Crystal record: Li4BaSe2I2 (P4/mmm)

The formula and the starting structure were drawn at random, so another structure may well be more stable.

Method
We optimised the atoms and lattice with plane-wave PBE in GPAW, keeping the symmetry. For comparison we relaxed it with the machine-learned potential SevenNet-l3i5.

Computing times, on virtual CPUs of a shared server
Method | k-points | One run
PBE (GPAW) | 6×6×2 | 77 s on 2 CPUs
SevenNet-l3i5 | n/a | under 1 s on 1 CPU
One run is the wall time to compute the 9-atom cell from scratch, at fixed geometry with those k-points, plus any analysis of its bands, orbitals and charges, which differs between methods.

The formation energy's elemental references include the I2 molecule.

Structure
data_Li4BaSe2I2
_symmetry_space_group_name_H-M 'P4/mmm'
_symmetry_Int_Tables_number 123
_cell_length_a 4.861
_cell_length_b 4.861
_cell_length_c 11.684
_cell_angle_alpha 90
_cell_angle_beta 90
_cell_angle_gamma 90
loop_
_atom_site_label
_atom_site_fract_x
_atom_site_fract_y
_atom_site_fract_z
Li1 0 0.5 0.1625
Se1 0.5 0.5 0.2274
I1 0 0 0.5
I2 0 0 0
Ba1 0.5 0.5 0.5

Ba has 4 I at 3.44 and 2 Se at 3.19 Å; Li has 2 I at 3.08 and 2 Se at 2.55 Å.

Stability
At 0 K, PBE finds no imaginary vibration at the zone centre.

Properties
Property | Method and value
Formation energy (eV/atom) | PBE gives −1.371, SevenNet-l3i5 gives −1.367
Bulk modulus (GPa) | PBE gives 22, SevenNet-l3i5 gives 20
Shear modulus (GPa) | PBE gives 10, SevenNet-l3i5 gives 10